Relaxed structures from a DFT study of B at the coincidence interface of Rh(111) with β-Si3N4(0001)

They can include metastable forms and reference structures, such as a clean host or a free molecule. Learned potentials proposed many of the starting structures, and made any amorphous part.

A periodic cell (BN96Rh125Si72), relaxed in r2SCAN with the first 67 atoms held:
294
Lattice="13.4368 0 0 -6.7184 11.6366 0 0 0 22.7301" pbc="T T T"
Rh 10.272 2.327 1.402
Rh 6.217 4.758 1.366
Rh -0.51 6.887 1.366
Rh 3.595 9.337 1.402
Rh -5.709 11.634 1.366
Rh -0.433 11.614 1.402
Rh -0.466 2.345 1.535
Rh 4.921 2.306 1.535
Rh 8.904 4.659 1.485
Rh 2.261 6.991 1.535
Rh -1.768 9.264 1.485
Rh 6.298 9.356 1.485
Rh 11.728 0.051 1.618
Rh 7.529 2.377 1.618
Rh 0.896 9.215 1.618
Rh 3.647 0.031 1.661
Rh 8.957 0.002 1.681
Rh 2.267 2.318 1.717
Rh -1.8 4.586 1.661
Rh 0.871 4.637 1.717
Rh 3.578 4.687 1.717
Rh -3.114 6.835 1.651
Rh 4.869 7.025 1.661
Rh 7.474 7.039 1.651
Rh -4.362 9.404 1.651
N 11.208 1.064 20.898
N 2.041 1.397 20.892
N 6.912 1.42 20.898
N 4.489 4.951 20.892
N 0.186 5.294 20.892
N 8.804 5.269 20.897
N -2.246 8.872 20.897
N 6.876 9.138 20.897
N 2.033 9.158 20.898
Si 5.164 1.6 20.961
Si -1.199 2.488 20.961
Si 9.484 3.67 20.998
Si -1.53 5.523 21.014
Si 5.545 6.323 21.014
Si 2.751 7.554 20.961
Si 5.152 9.348 20.998
Si -1.201 10.26 20.998
Si -4.018 11.432 21.014
N -2.229 3.908 21.07
N 4.496 7.736 21.07
N -2.269 11.634 21.07
N 2.239 3.881 22.198
N 8.957 0.002 22.286
Si 10.708 0.246 22.33
Si 7.87 1.396 22.33
Si 1.521 2.25 22.301
N -0.155 2.424 22.279
N 4.697 2.535 22.279
Si 4.01 4.075 22.301
Si 1.185 5.318 22.301
N 2.175 6.682 22.279
N -4.48 7.76 22.282
Si 1.574 10 22.33
N 9.006 2.753 22.417
Si 8.342 6.039 22.371
N 6.59 6.101 22.415
N -1.86 6.539 22.415
Si -2.683 8.087 22.371
Si 7.775 9.152 22.371
N 4.597 10.22 22.417
N -0.169 10.305 22.417
N -4.733 10.638 22.415
Rh 6.282 1.541 3.688
Rh 11.613 1.552 3.691
Rh 8.924 6.191 3.749
Rh -3.104 8.523 3.749
Rh 2.254 8.563 3.68
Rh 7.609 8.575 3.75
Rh 0.878 1.536 3.76
Rh 3.629 1.559 3.821
Rh 8.952 1.573 3.792
Rh -0.473 3.843 3.825
Rh 4.949 3.886 3.763
Rh 7.601 3.894 3.804
Rh 10.294 3.864 3.802
Rh -1.787 6.197 3.792
Rh 0.878 6.227 3.751
Rh 6.252 6.208 3.793
Rh 3.558 6.251 3.823
Rh -0.459 8.526 3.793
Rh 4.91 8.554 3.793
Rh -4.473 10.879 3.795
Rh -1.774 10.872 3.789
Rh 0.884 10.865 3.791
Rh 3.593 10.863 3.797
Rh 6.285 10.867 3.804
Rh 2.238 3.882 3.87
Rh 2.217 0.799 5.947
Rh -0.431 5.44 5.949
Rh 0.896 7.748 5.922
Rh -4.479 7.768 5.882
Rh 2.226 10.099 5.93
Rh 4.933 0.795 5.96
Rh 7.619 0.798 5.953
Rh 10.313 0.779 5.951
Rh 12.975 0.791 5.969
Rh 0.871 3.112 6.01
Rh 3.587 3.096 6.008
Rh 6.272 3.1 5.983
Rh 8.964 3.126 5.986
Rh 11.641 3.086 5.988
Rh -3.141 5.443 5.965
Rh 4.922 5.421 5.953
Rh 7.602 5.437 5.964
Rh 2.252 5.454 6.009
Rh -1.779 7.762 5.973
Rh 3.562 7.784 5.983
Rh 6.273 7.773 5.958
Rh -5.821 10.1 5.972
Rh -3.13 10.092 5.964
Rh -0.463 10.097 5.961
Rh 4.934 10.086 5.982
Rh 0.87 0.022 8.128
Rh 3.537 0.043 8.094
Rh 8.958 0.021 8.147
Rh 6.284 0.107 8.128
Rh 6.277 4.648 8.139
Rh -1.75 4.677 8.096
Rh -3.172 7.018 8.135
Rh -0.421 6.997 8.146
Rh 4.916 6.964 8.095
Rh 7.651 7.021 8.123
Rh -4.473 9.277 8.14
Rh 0.94 9.281 8.066
Rh 2.224 2.337 8.166
Rh 10.327 2.318 8.153
Rh 7.658 2.391 8.189
Rh 0.903 4.675 8.161
Rh 3.589 4.659 8.153
Rh 8.993 4.689 8.174
Rh -1.814 9.329 8.18
Rh 3.556 9.32 8.152
Rh 6.265 9.285 8.178
Rh 4.94 11.606 8.174
Rh -0.432 2.334 8.269
Rh 4.911 2.357 8.27
Rh 2.228 6.98 8.272
B -0.166 10.187 9.492
Rh 6.322 6.239 10.178
Rh -1.825 6.264 10.184
Rh -4.54 10.81 10.186
Rh 8.992 1.6 10.328
Rh 2.23 3.899 10.294
Rh 10.471 3.853 10.291
Rh 4.774 8.438 10.296
Rh 3.547 10.854 10.322
Rh -1.903 11.051 10.334
Rh 11.628 1.425 10.357
Rh 6.363 1.733 10.374
Rh 8.987 6.229 10.44
Rh 2.057 8.71 10.361
Rh 6.237 10.809 10.41
Rh 0.925 1.478 10.514
Rh 3.542 1.74 10.518
Rh -0.299 3.837 10.512
Rh 4.969 3.98 10.495
Rh 7.683 3.978 10.496
Rh 3.462 6.124 10.496
Rh 0.816 6.219 10.528
Rh 7.585 8.522 10.48
Rh -3.196 8.566 10.493
Rh -0.583 8.501 10.672
Rh 0.821 11.025 11.046
N 6.819 1.165 12.346
N 2.078 1.361 12.283
Si 5.092 1.514 12.347
Si 9.309 3.673 12.318
N 4.497 4.999 12.274
N 0.15 5.255 12.282
N 8.617 5.258 12.264
Si -1.574 5.544 12.313
Si 5.586 6.362 12.311
Si 2.791 7.502 12.347
N -2.117 8.727 12.295
N 6.972 9.218 12.317
Si 5.276 9.476 12.325
Si -4.042 11.359 12.324
N 11.234 1.204 12.394
Si -1.189 2.571 12.365
N 11.075 3.94 12.385
N 4.567 7.83 12.376
N 2.106 9.059 12.419
Si -1.093 10.142 12.418
N -2.261 11.484 12.413
N 2.256 3.864 13.59
N 2.251 11.613 13.638
Si 10.716 0.229 13.678
Si 7.895 1.357 13.696
Si 1.559 2.271 13.678
N 4.704 2.467 13.743
N 8.857 2.819 13.747
Si 3.986 4.076 13.664
Si 1.203 5.254 13.68
Si 8.232 6.156 13.696
N -4.457 7.741 13.66
Si -2.719 7.917 13.718
Si 7.949 9.153 13.726
Si 1.572 9.986 13.728
N -0.172 2.504 13.771
N -2.022 6.34 13.784
N 6.515 6.349 13.774
N 2.255 6.649 13.767
N 4.744 10.282 13.754
N -4.488 10.565 13.794
N -0.171 10.14 13.862
N 4.495 4.895 15.142
N 11.201 1.034 15.17
N 2.013 1.412 15.151
N 6.94 1.402 15.171
Si 5.2 1.601 15.185
Si -1.199 2.447 15.185
Si 9.428 3.678 15.173
N 11.186 3.859 15.151
N 0.227 5.294 15.153
N 8.72 5.287 15.152
Si -1.525 5.466 15.196
Si 5.512 6.333 15.188
Si 2.732 7.553 15.188
N 4.478 7.755 15.154
N -2.24 8.777 15.179
N 2.034 9.158 15.201
N 6.947 9.171 15.173
Si 5.198 9.368 15.178
Si -1.204 10.196 15.238
Si -3.984 11.444 15.201
N -2.233 11.629 15.178
Si 10.707 0.183 16.6
Si 7.921 1.407 16.606
Si 1.532 2.263 16.595
N -0.219 2.437 16.621
N 4.718 2.461 16.616
N 8.939 2.844 16.624
N 2.243 3.871 16.579
Si 3.992 4.064 16.591
Si 1.202 5.289 16.598
Si 8.246 6.139 16.602
N -2.005 6.331 16.634
N 6.494 6.313 16.63
N 2.231 6.714 16.626
N 8.955 7.747 16.609
Si -2.736 7.934 16.617
Si 7.919 9.168 16.616
Si 1.535 10.018 16.621
N 4.721 10.218 16.624
N -4.493 10.602 16.641
N 2.241 11.627 16.597
N -0.219 10.189 16.666
N 11.213 1.022 18.045
N 2.001 1.405 18.041
N 6.941 1.435 18.047
N 4.499 4.903 18.037
N 0.219 5.315 18.042
N 8.722 5.283 18.047
Si 5.187 1.604 18.063
Si -1.201 2.455 18.062
Si 9.451 3.683 18.073
N 11.197 3.875 18.085
Si -1.532 5.486 18.088
Si 5.524 6.333 18.083
Si 2.735 7.56 18.066
N 4.483 7.752 18.086
N -2.229 8.783 18.057
N 2.006 9.164 18.06
N 6.937 9.189 18.055
Si 5.186 9.361 18.076
Si -1.205 10.214 18.098
Si -3.993 11.438 18.091
N -2.243 11.631 18.096
N 8.957 0 19.509
Si 10.707 0.182 19.482
Si 7.925 1.423 19.483
Si 1.524 2.267 19.476
N -0.225 2.45 19.494
N 4.708 2.458 19.492
N 8.962 2.842 19.524
N 2.24 3.878 19.488
Si 3.993 4.065 19.476
Si 1.202 5.302 19.478
Si 8.257 6.141 19.491
N 6.508 6.314 19.531
N -2.009 6.354 19.532
N 2.237 6.723 19.497
N 8.956 7.755 19.516
Si -2.735 7.955 19.498
Si 7.909 9.168 19.496
Si 1.525 10.03 19.487
N -0.223 10.217 19.535
N 4.698 10.21 19.523
N -4.504 10.597 19.536

A periodic cell (BN96Rh125Si72), relaxed in r2SCAN with the first 67 atoms held:
294
Lattice="13.4368 0 0 -6.7184 11.6366 0 0 0 22.7301" pbc="T T T"
Rh 10.272 2.327 1.402
Rh 6.217 4.758 1.366
Rh -0.51 6.887 1.366
Rh 3.595 9.337 1.402
Rh -5.709 11.634 1.366
Rh -0.433 11.614 1.402
Rh -0.466 2.345 1.535
Rh 4.921 2.306 1.535
Rh 8.904 4.659 1.485
Rh 2.261 6.991 1.535
Rh -1.768 9.264 1.485
Rh 6.298 9.356 1.485
Rh 11.728 0.051 1.618
Rh 7.529 2.377 1.618
Rh 0.896 9.215 1.618
Rh 3.647 0.031 1.661
Rh 8.957 0.002 1.681
Rh 2.267 2.318 1.717
Rh -1.8 4.586 1.661
Rh 0.871 4.637 1.717
Rh 3.578 4.687 1.717
Rh -3.114 6.835 1.651
Rh 4.869 7.025 1.661
Rh 7.474 7.039 1.651
Rh -4.362 9.404 1.651
N 11.208 1.064 20.898
N 2.041 1.397 20.892
N 6.912 1.42 20.898
N 4.489 4.951 20.892
N 0.186 5.294 20.892
N 8.804 5.269 20.897
N -2.246 8.872 20.897
N 6.876 9.138 20.897
N 2.033 9.158 20.898
Si 5.164 1.6 20.961
Si -1.199 2.488 20.961
Si 9.484 3.67 20.998
Si -1.53 5.523 21.014
Si 5.545 6.323 21.014
Si 2.751 7.554 20.961
Si 5.152 9.348 20.998
Si -1.201 10.26 20.998
Si -4.018 11.432 21.014
N -2.229 3.908 21.07
N 4.496 7.736 21.07
N -2.269 11.634 21.07
N 2.239 3.881 22.198
N 8.957 0.002 22.286
Si 10.708 0.246 22.33
Si 7.87 1.396 22.33
Si 1.521 2.25 22.301
N -0.155 2.424 22.279
N 4.697 2.535 22.279
Si 4.01 4.075 22.301
Si 1.185 5.318 22.301
N 2.175 6.682 22.279
N -4.48 7.76 22.282
Si 1.574 10 22.33
N 9.006 2.753 22.417
Si 8.342 6.039 22.371
N 6.59 6.101 22.415
N -1.86 6.539 22.415
Si -2.683 8.087 22.371
Si 7.775 9.152 22.371
N 4.597 10.22 22.417
N -0.169 10.305 22.417
N -4.733 10.638 22.415
Rh 6.287 1.532 3.69
Rh 11.616 1.551 3.687
Rh -3.104 8.519 3.75
Rh 2.25 8.56 3.69
Rh 0.879 1.531 3.766
Rh 3.633 1.552 3.824
Rh 8.954 1.561 3.799
Rh -0.474 3.836 3.827
Rh 4.951 3.878 3.768
Rh 7.606 3.89 3.8
Rh 10.293 3.858 3.798
Rh -1.782 6.194 3.789
Rh 0.883 6.229 3.765
Rh 6.253 6.204 3.792
Rh 8.927 6.187 3.75
Rh 3.559 6.251 3.826
Rh -0.453 8.523 3.801
Rh 4.911 8.554 3.792
Rh 7.609 8.572 3.751
Rh -4.474 10.878 3.79
Rh -1.77 10.865 3.798
Rh 0.886 10.856 3.799
Rh 3.592 10.86 3.804
Rh 6.282 10.863 3.802
Rh 2.239 3.877 3.874
Rh 2.223 0.788 5.948
Rh -0.431 5.439 5.949
Rh -4.481 7.759 5.883
Rh 4.949 0.789 5.975
Rh 7.621 0.79 5.962
Rh 10.308 0.765 5.963
Rh 12.978 0.785 5.966
Rh 0.874 3.107 6.01
Rh 3.59 3.083 6.011
Rh 6.269 3.091 5.971
Rh 8.965 3.113 5.989
Rh 11.644 3.079 5.982
Rh 2.253 5.447 6.007
Rh 4.924 5.412 5.951
Rh 7.604 5.427 5.964
Rh 10.294 5.432 5.962
Rh -1.785 7.753 5.964
Rh 0.904 7.763 5.968
Rh 3.564 7.771 5.98
Rh 6.273 7.765 5.959
Rh -5.821 10.095 5.968
Rh -3.132 10.08 5.962
Rh -0.459 10.088 5.988
Rh 2.222 10.084 5.963
Rh 4.93 10.076 5.99
Rh 0.87 0.009 8.132
Rh 3.554 0.028 8.091
Rh 6.276 4.627 8.134
Rh -1.753 4.667 8.095
Rh 4.918 6.946 8.093
Rh -3.176 7.005 8.133
Rh -0.429 7 8.132
Rh 7.652 7.007 8.128
Rh -4.479 9.264 8.134
Rh 3.537 9.292 8.15
Rh 6.279 0.049 8.15
Rh 8.959 0.002 8.164
Rh 2.225 2.323 8.159
Rh 10.339 2.297 8.154
Rh 7.64 2.358 8.175
Rh 3.591 4.644 8.154
Rh 0.901 4.669 8.155
Rh 8.995 4.663 8.175
Rh -1.817 9.338 8.174
Rh 0.856 9.315 8.17
Rh 6.257 9.274 8.175
Rh 4.94 11.6 8.172
Rh -0.429 2.326 8.271
Rh 4.92 2.342 8.271
Rh 2.23 6.966 8.269
Rh 6.338 6.2 10.18
Rh -1.822 6.269 10.182
Rh -4.517 10.806 10.179
Rh 10.481 3.845 10.287
Rh 2.242 3.876 10.286
Rh 4.81 8.398 10.287
Rh -1.851 11.026 10.286
Rh 11.644 1.408 10.362
Rh 6.396 1.62 10.363
Rh 9.002 1.583 10.434
Rh 7.678 3.91 10.417
Rh -0.504 8.573 10.4
Rh 2.117 8.602 10.36
Rh 3.592 10.803 10.437
Rh 6.268 10.791 10.406
Rh 0.847 10.88 10.435
Rh 0.93 1.468 10.518
Rh 3.543 1.704 10.504
Rh -0.292 3.833 10.506
Rh 4.982 3.942 10.516
Rh 3.471 6.09 10.51
Rh 0.811 6.213 10.513
Rh 8.988 6.207 10.463
Rh 7.593 8.504 10.479
Rh -3.148 8.561 10.477
B 8.958 0 11.772
N 2.074 1.356 12.289
Si 9.323 3.665 12.311
N 4.499 4.995 12.284
N 0.138 5.277 12.286
N 8.65 5.256 12.292
Si -1.586 5.559 12.314
Si 5.605 6.349 12.312
N -2.17 8.745 12.301
N 6.943 9.268 12.298
Si 5.23 9.485 12.312
Si -1.123 10.116 12.312
Si -4.023 11.359 12.314
N 11.388 1.199 12.412
N 6.702 1.501 12.412
Si 5.017 1.593 12.365
Si -1.128 2.613 12.365
N 11.091 3.939 12.381
Si 2.825 7.426 12.364
N 4.583 7.817 12.381
N 2.062 8.93 12.411
N -2.241 11.513 12.382
N 2.239 11.635 13.31
N 2.238 3.877 13.588
Si 10.818 0.248 13.659
Si 7.811 1.485 13.659
Si 1.574 2.276 13.686
Si 3.956 4.103 13.685
Si 1.183 5.252 13.686
Si 8.24 6.159 13.704
N 8.955 7.754 13.659
Si -2.744 7.935 13.709
Si 7.932 9.172 13.708
Si 1.523 9.9 13.658
N -0.148 2.548 13.794
N 4.583 2.476 13.792
N 8.896 2.829 13.768
N 6.52 6.342 13.782
N -2.04 6.354 13.784
N 2.279 6.609 13.793
N -0.183 10.167 13.768
N 4.72 10.273 13.769
N -4.486 10.57 13.785
N 11.201 1.043 15.162
N 2.006 1.41 15.159
N 6.931 1.421 15.162
Si 5.17 1.611 15.185
Si -1.191 2.473 15.185
Si 9.441 3.696 15.185
N 11.191 3.875 15.159
N 4.49 4.911 15.157
N 0.217 5.313 15.159
N 8.724 5.297 15.165
Si -1.532 5.486 15.195
Si 5.515 6.339 15.193
Si 2.735 7.55 15.185
N 4.477 7.762 15.159
N -2.236 8.786 15.168
N 2.02 9.171 15.162
N 6.942 9.187 15.168
Si 5.198 9.368 15.186
Si -1.206 10.206 15.185
Si -3.988 11.445 15.195
N -2.236 11.633 15.159
N 8.957 0 16.517
Si 10.708 0.186 16.593
Si 7.92 1.424 16.593
Si 1.529 2.267 16.598
N -0.224 2.44 16.625
N 4.716 2.466 16.625
N 8.943 2.852 16.627
N 2.238 3.879 16.578
Si 3.988 4.071 16.598
Si 1.197 5.298 16.598
Si 8.247 6.15 16.608
N -2.008 6.343 16.637
N 6.495 6.323 16.635
N 2.222 6.73 16.625
N 8.956 7.757 16.606
Si -2.734 7.947 16.611
Si 7.919 9.175 16.61
Si 1.523 10.027 16.593
N -0.225 10.198 16.626
N 4.715 10.222 16.627
N -4.492 10.606 16.637
N 11.204 1.025 18.039
N 2.001 1.409 18.043
N 6.946 1.434 18.039
N 4.497 4.909 18.042
N 0.217 5.321 18.043
N 2.002 9.179 18.039
Si 5.189 1.607 18.064
Si -1.205 2.461 18.064
Si 9.449 3.69 18.078
N -2.242 3.881 18.087
N 8.721 5.29 18.051
Si -1.534 5.494 18.088
Si 5.523 6.339 18.087
Si 2.731 7.571 18.063
N 4.48 7.759 18.087
N -2.225 8.789 18.052
N 6.936 9.196 18.052
Si 5.187 9.366 18.078
Si -1.203 10.219 18.078
Si -3.992 11.442 18.088
N -2.241 11.635 18.087
N 8.957 0.001 19.491
Si 10.706 0.184 19.481
Si 7.924 1.425 19.481
Si 1.523 2.269 19.478
N -0.228 2.449 19.493
N 4.711 2.46 19.493
N 8.96 2.844 19.524
N 2.238 3.88 19.487
Si 3.992 4.066 19.478
Si 1.201 5.305 19.478
Si 8.257 6.146 19.494
N 6.508 6.319 19.532
N -2.009 6.358 19.533
N 2.232 6.732 19.493
N -4.48 7.759 19.513
Si -2.733 7.96 19.495
Si 7.91 9.171 19.495
Si 1.522 10.031 19.48
N -0.225 10.219 19.523
N 4.698 10.213 19.523
N -4.502 10.6 19.533

A periodic cell (BN96Rh125Si72), relaxed in r2SCAN with the first 67 atoms held:
294
Lattice="13.4368 0 0 -6.7184 11.6366 0 0 0 22.7301" pbc="T T T"
Rh 10.272 2.327 1.402
Rh 6.217 4.758 1.366
Rh -0.51 6.887 1.366
Rh 3.595 9.337 1.402
Rh -5.709 11.634 1.366
Rh -0.433 11.614 1.402
Rh -0.466 2.345 1.535
Rh 4.921 2.306 1.535
Rh 8.904 4.659 1.485
Rh 2.261 6.991 1.535
Rh -1.768 9.264 1.485
Rh 6.298 9.356 1.485
Rh 11.728 0.051 1.618
Rh 7.529 2.377 1.618
Rh 0.896 9.215 1.618
Rh 3.647 0.031 1.661
Rh 8.957 0.002 1.681
Rh 2.267 2.318 1.717
Rh -1.8 4.586 1.661
Rh 0.871 4.637 1.717
Rh 3.578 4.687 1.717
Rh -3.114 6.835 1.651
Rh 4.869 7.025 1.661
Rh 7.474 7.039 1.651
Rh -4.362 9.404 1.651
N 11.208 1.064 20.898
N 2.041 1.397 20.892
N 6.912 1.42 20.898
N 4.489 4.951 20.892
N 0.186 5.294 20.892
N 8.804 5.269 20.897
N -2.246 8.872 20.897
N 6.876 9.138 20.897
N 2.033 9.158 20.898
Si 5.164 1.6 20.961
Si -1.199 2.488 20.961
Si 9.484 3.67 20.998
Si -1.53 5.523 21.014
Si 5.545 6.323 21.014
Si 2.751 7.554 20.961
Si 5.152 9.348 20.998
Si -1.201 10.26 20.998
Si -4.018 11.432 21.014
N -2.229 3.908 21.07
N 4.496 7.736 21.07
N -2.269 11.634 21.07
N 2.239 3.881 22.198
N 8.957 0.002 22.286
Si 10.708 0.246 22.33
Si 7.87 1.396 22.33
Si 1.521 2.25 22.301
N -0.155 2.424 22.279
N 4.697 2.535 22.279
Si 4.01 4.075 22.301
Si 1.185 5.318 22.301
N 2.175 6.682 22.279
N -4.48 7.76 22.282
Si 1.574 10 22.33
N 9.006 2.753 22.417
Si 8.342 6.039 22.371
N 6.59 6.101 22.415
N -1.86 6.539 22.415
Si -2.683 8.087 22.371
Si 7.775 9.152 22.371
N 4.597 10.22 22.417
N -0.169 10.305 22.417
N -4.733 10.638 22.415
Rh 6.287 1.524 3.683
Rh 11.626 1.544 3.688
Rh 8.93 6.178 3.74
Rh -3.099 8.514 3.744
Rh 2.254 8.549 3.69
Rh 7.613 8.567 3.748
Rh 0.887 1.525 3.762
Rh 3.631 1.547 3.82
Rh 8.964 1.552 3.779
Rh -0.464 3.831 3.823
Rh 10.304 3.848 3.787
Rh 4.952 3.873 3.757
Rh 7.607 3.884 3.795
Rh -1.77 6.186 3.781
Rh 0.89 6.218 3.758
Rh 3.566 6.238 3.822
Rh 6.254 6.199 3.792
Rh -0.445 8.509 3.791
Rh 4.916 8.545 3.789
Rh 0.888 10.844 3.789
Rh 3.602 10.848 3.795
Rh -4.471 10.873 3.791
Rh -1.771 10.859 3.796
Rh 6.289 10.858 3.807
Rh 2.244 3.87 3.873
Rh 10.319 0.747 5.946
Rh 2.229 0.779 5.949
Rh 7.627 0.751 5.912
Rh -0.42 5.424 5.948
Rh 10.307 5.414 5.936
Rh 8.962 7.747 5.869
Rh 2.233 10.063 5.947
Rh 4.956 0.77 5.974
Rh 12.981 0.768 5.979
Rh 0.88 3.094 6.012
Rh 3.598 3.072 6.009
Rh 6.278 3.073 5.961
Rh 8.977 3.093 5.954
Rh 11.649 3.062 5.98
Rh 2.262 5.436 6.007
Rh 4.928 5.4 5.951
Rh 7.61 5.415 5.954
Rh -1.781 7.737 5.955
Rh 0.912 7.753 5.969
Rh 3.569 7.767 5.968
Rh 6.281 7.75 5.965
Rh -5.813 10.085 5.968
Rh -3.126 10.068 5.958
Rh -0.454 10.062 5.973
Rh 4.94 10.062 5.989
Rh 3.564 0.013 8.087
Rh 6.282 0.008 8.136
Rh 7.652 2.274 8.069
Rh 10.347 2.289 8.142
Rh -1.74 4.647 8.091
Rh 6.283 4.599 8.119
Rh 9.011 4.632 8.118
Rh 4.933 6.924 8.095
Rh -3.143 6.991 8.068
Rh -0.406 6.983 8.116
Rh 7.65 6.991 8.102
Rh -4.465 9.253 8.13
Rh -5.834 11.635 8.133
Rh 2.259 11.605 8.12
Rh 2.236 2.314 8.161
Rh 3.606 4.63 8.161
Rh 0.914 4.654 8.162
Rh -1.808 9.316 8.169
Rh 0.861 9.299 8.172
Rh 3.566 9.267 8.152
Rh 6.278 9.256 8.176
Rh 4.96 11.569 8.198
Rh -0.419 2.312 8.271
Rh 4.934 2.323 8.262
Rh 2.246 6.949 8.269
Rh -1.801 6.272 10.173
Rh -4.495 10.806 10.178
Rh 9.022 1.508 10.284
Rh 6.417 1.58 10.34
Rh 7.742 3.768 10.28
Rh 10.478 3.847 10.3
Rh 2.259 3.869 10.295
Rh 6.376 6.167 10.259
Rh 9.073 6.268 10.259
Rh 4.842 8.381 10.29
Rh 3.593 10.786 10.336
Rh 0.888 10.872 10.31
Rh -1.825 11.006 10.288
Rh 11.651 1.402 10.367
Rh -0.48 8.569 10.413
Rh 2.136 8.586 10.358
Rh 6.285 10.776 10.449
Rh 0.942 1.47 10.501
Rh 3.557 1.685 10.495
Rh -0.291 3.825 10.518
Rh 4.972 3.91 10.53
Rh 3.496 6.087 10.518
Rh 0.834 6.202 10.505
Rh 7.62 8.518 10.465
Rh -3.115 8.573 10.472
B 7.664 5.298 11.523
N 2.069 1.389 12.277
Si 9.264 3.713 12.32
N 4.503 5.014 12.305
N 0.131 5.282 12.28
Si -1.592 5.582 12.315
N -2.197 8.751 12.315
N 6.97 9.305 12.285
Si 5.253 9.51 12.322
Si -1.145 10.108 12.328
Si -4.019 11.4 12.309
N 11.222 1.235 12.392
N 6.772 1.384 12.386
Si 5.088 1.591 12.361
Si -1.219 2.614 12.371
N 11.041 3.981 12.385
Si 5.602 6.369 12.377
Si 2.832 7.511 12.366
N 4.606 7.843 12.389
N 2.159 9.077 12.386
N -2.238 11.528 12.374
N 8.645 5.359 12.531
N 8.952 0.017 13.618
N 2.232 3.898 13.592
Si 10.691 0.262 13.677
Si 7.869 1.401 13.678
Si 1.546 2.299 13.675
Si 3.958 4.109 13.691
Si 1.184 5.285 13.676
N -4.482 7.832 13.734
Si -2.74 7.962 13.735
Si 7.93 9.241 13.721
Si 1.576 10.024 13.672
N -0.188 2.532 13.768
N 4.631 2.495 13.773
N 8.853 2.858 13.762
N -2.053 6.373 13.789
N 2.252 6.671 13.769
N -0.175 10.166 13.752
N 4.726 10.312 13.755
N -4.488 10.625 13.781
Si 8.241 6.277 13.907
N 6.514 6.4 13.855
N 4.487 0.019 15.156
N 11.19 1.061 15.171
N 2.001 1.442 15.15
N 6.928 1.432 15.172
Si 5.188 1.631 15.186
Si -1.208 2.472 15.186
Si 9.426 3.701 15.192
N 11.181 3.888 15.157
N 4.478 4.929 15.169
N 0.214 5.328 15.151
Si -1.539 5.496 15.196
Si 5.487 6.369 15.241
Si 2.71 7.588 15.187
N 4.458 7.791 15.174
N -2.227 8.808 15.184
N 2.013 9.192 15.167
N 6.932 9.227 15.17
Si 5.181 9.404 15.181
Si -1.191 10.228 15.181
Si -3.982 11.481 15.196
N 8.736 5.326 15.259
N 8.952 0.014 16.593
Si 10.697 0.209 16.601
Si 7.911 1.427 16.602
Si 1.523 2.285 16.597
N -0.228 2.457 16.622
N 4.708 2.481 16.626
N 8.934 2.861 16.635
N 2.231 3.894 16.585
Si 3.98 4.082 16.606
Si 1.19 5.312 16.595
N -2.011 6.357 16.64
N 2.215 6.742 16.622
N -4.488 7.778 16.633
Si -2.734 7.965 16.62
Si 7.911 9.202 16.613
Si 1.528 10.043 16.6
N -0.223 10.216 16.63
N 4.705 10.242 16.631
N -4.493 10.628 16.631
Si 8.24 6.17 16.682
N 6.485 6.344 16.671
N 11.207 1.038 18.049
N 1.997 1.419 18.04
N 6.937 1.448 18.049
N 0.213 5.329 18.042
N 1.995 9.182 18.045
N 4.474 0.009 18.088
Si 5.184 1.618 18.064
Si -1.206 2.47 18.064
Si 9.448 3.692 18.085
N -2.245 3.891 18.089
N 4.489 4.918 18.052
N 8.72 5.294 18.09
Si -1.538 5.503 18.088
Si 5.509 6.351 18.11
Si 2.722 7.579 18.064
N 4.471 7.769 18.096
N -2.225 8.8 18.06
N 6.93 9.213 18.053
Si 5.178 9.379 18.077
Si -1.202 10.232 18.078
Si -3.993 11.454 18.087
N 8.955 0.004 19.509
Si 10.703 0.189 19.482
Si 7.922 1.425 19.482
Si 1.521 2.272 19.478
N -0.228 2.457 19.494
N 4.704 2.463 19.497
N 8.961 2.842 19.529
N 2.235 3.883 19.493
Si 3.987 4.068 19.482
Si 1.198 5.309 19.476
Si 8.254 6.156 19.516
N 6.506 6.328 19.544
N -2.011 6.363 19.536
N 2.23 6.733 19.494
N -4.483 7.767 19.522
Si -2.735 7.964 19.497
Si 7.906 9.18 19.494
Si 1.521 10.036 19.483
N -0.226 10.226 19.526
N 4.695 10.219 19.528
N -4.504 10.606 19.531
